Relaxed crystal structures

UZrB24 (R-3m), relaxed in r2SCAN:
{"group": "R-3m", "cell": {"a": 5.261, "c": 25.673}, "sites": [["U", "3a", 0, 0, 0], ["Zr", "3b", 0, 0, 0.5], ["B", "18h", 0.1133, 0.8867, 0.3063], ["B", "18h", 0.1131, 0.8869, 0.8068], ["B", "36i", 0.0003, 0.3387, 0.7503]]}

Hf2ZrB6 (P6/mmm), relaxed in r2SCAN:
{"group": "P6/mmm", "cell": {"a": 5.451, "c": 3.503}, "sites": [["Zr", "1a", 0, 0, 0], ["Hf", "2c", "1/3", "2/3", 0], ["B", "6k", 0.3345, 0, 0.5]]}

ZrTi2B6 (P6/mmm), relaxed in r2SCAN:
{"group": "P6/mmm", "cell": {"a": 5.327, "c": 3.354}, "sites": [["Zr", "1a", 0, 0, 0], ["Ti", "2c", "1/3", "2/3", 0], ["B", "6k", 0.3381, 0, 0.5]]}

ZrTa2B6 (P6/mmm), relaxed in r2SCAN:
{"group": "P6/mmm", "cell": {"a": 5.398, "c": 3.373}, "sites": [["Zr", "1a", 0, 0, 0], ["Ta", "2c", "1/3", "2/3", 0], ["B", "6k", 0.3361, 0, 0.5]]}

ZrNb2B6 (P6/mmm), relaxed in r2SCAN:
{"group": "P6/mmm", "cell": {"a": 5.41, "c": 3.393}, "sites": [["Zr", "1a", 0, 0, 0], ["Nb", "2c", "1/3", "2/3", 0], ["B", "6k", 0.3358, 0, 0.5]]}

ZrTa6B14 (P6/m), relaxed in r2SCAN:
{"group": "P6/m", "cell": {"a": 8.206, "c": 3.334}, "sites": [["Zr", "1a", 0, 0, 0], ["Ta", "6j", 0.144, 0.4318, 0], ["B", "6k", 0.1932, 0.2412, 0.5], ["B", "6k", 0.3811, 0.4764, 0.5], ["B", "2d", "1/3", "2/3", 0.5]]}

Zr2WB6 (P6/mmm), relaxed in r2SCAN:
{"group": "P6/mmm", "cell": {"a": 5.374, "c": 3.493}, "sites": [["W", "1a", 0, 0, 0], ["Zr", "2c", "1/3", "2/3", 0], ["B", "6k", 0.328, 0, 0.5]]}

ZrTa4B10 (Cmmm), relaxed in r2SCAN:
{"group": "Cmmm", "cell": {"a": 15.516, "b": 5.38, "c": 3.349}, "sites": [["Zr", "2a", 0, 0, 0], ["Ta", "4g", 0.2013, 0, 0], ["Ta", "4g", 0.3985, 0, 0], ["B", "4j", 0, 0.3365, 0.5], ["B", "8q", 0.2003, 0.3331, 0.5], ["B", "8q", 0.3987, 0.3318, 0.5]]}

Ta5B12H (P1), no spin, relaxed in r2SCAN:
{"group": "P1", "cell": {"a": 7.279, "b": 7.294, "c": 7.291, "alpha": 42.67, "beta": 42.73, "gamma": 42.6}, "sites": [["Ta", "1a", 0.5, 0.5, 0.5], ["Ta", "1a", 0.3328, 0.3298, 0.3345], ["Ta", "1a", 0.6693, 0.6654, 0.6658], ["Ta", "1a", 0.1631, 0.1666, 0.1668], ["Ta", "1a", 0.8326, 0.8352, 0.8355], ["B", "1a", 0.4094, 0.7548, 0.0831], ["B", "1a", 0.7527, 0.0817, 0.4114], ["B", "1a", 0.0827, 0.4101, 0.7525], ["B", "1a", 0.7536, 0.4093, 0.0826], ["B", "1a", 0.4147, 0.0896, 0.7481], ["B", "1a", 0.0792, 0.7526, 0.4208], ["B", "1a", 0.5889, 0.2477, 0.918], ["B", "1a", 0.2481, 0.917, 0.5881], ["B", "1a", 0.9169, 0.5867, 0.2493], ["B", "1a", 0.2468, 0.5855, 0.9155], ["B", "1a", 0.589, 0.9169, 0.248], ["B", "1a", 0.9181, 0.2464, 0.5896], ["H", "1a", 0.2874, 0.7419, 0.0164]]}

ZrTa4B10 (P6/mmm), relaxed in r2SCAN:
{"group": "P6/mmm", "cell": {"a": 3.107, "c": 16.731}, "sites": [["Zr", "1a", 0, 0, 0], ["Ta", "2e", 0, 0, 0.2065], ["Ta", "2e", 0, 0, 0.4014], ["B", "4h", "1/3", "2/3", 0.1067], ["B", "4h", "1/3", "2/3", 0.3033], ["B", "2d", "1/3", "2/3", 0.5]]}

ZrTa4B10 (R-3m), relaxed in r2SCAN:
{"group": "R-3m", "cell": {"a": 3.09, "c": 52.159}, "sites": [["Zr", "3a", 0, 0, 0], ["Ta", "6c", 0, 0, 0.0662], ["Ta", "6c", 0, 0, 0.129], ["B", "6c", 0, 0, 0.1723], ["B", "6c", 0, 0, 0.2354], ["B", "6c", 0, 0, 0.2988], ["B", "6c", 0, 0, 0.3676], ["B", "6c", 0, 0, 0.4316]]}

ZrTa4B10 (P-6m2), relaxed in r2SCAN:
{"group": "P-6m2", "cell": {"a": 3.067, "c": 18.13}, "sites": [["Zr", "1a", 0, 0, 0], ["Ta", "2g", 0, 0, 0.1913], ["Ta", "2h", "1/3", "2/3", 0.4081], ["B", "2h", "1/3", "2/3", 0.0997], ["B", "2i", "2/3", "1/3", 0.1011], ["B", "2h", "1/3", "2/3", 0.2838], ["B", "2g", 0, 0, 0.316], ["B", "1b", 0, 0, 0.5], ["B", "1f", "2/3", "1/3", 0.5]]}
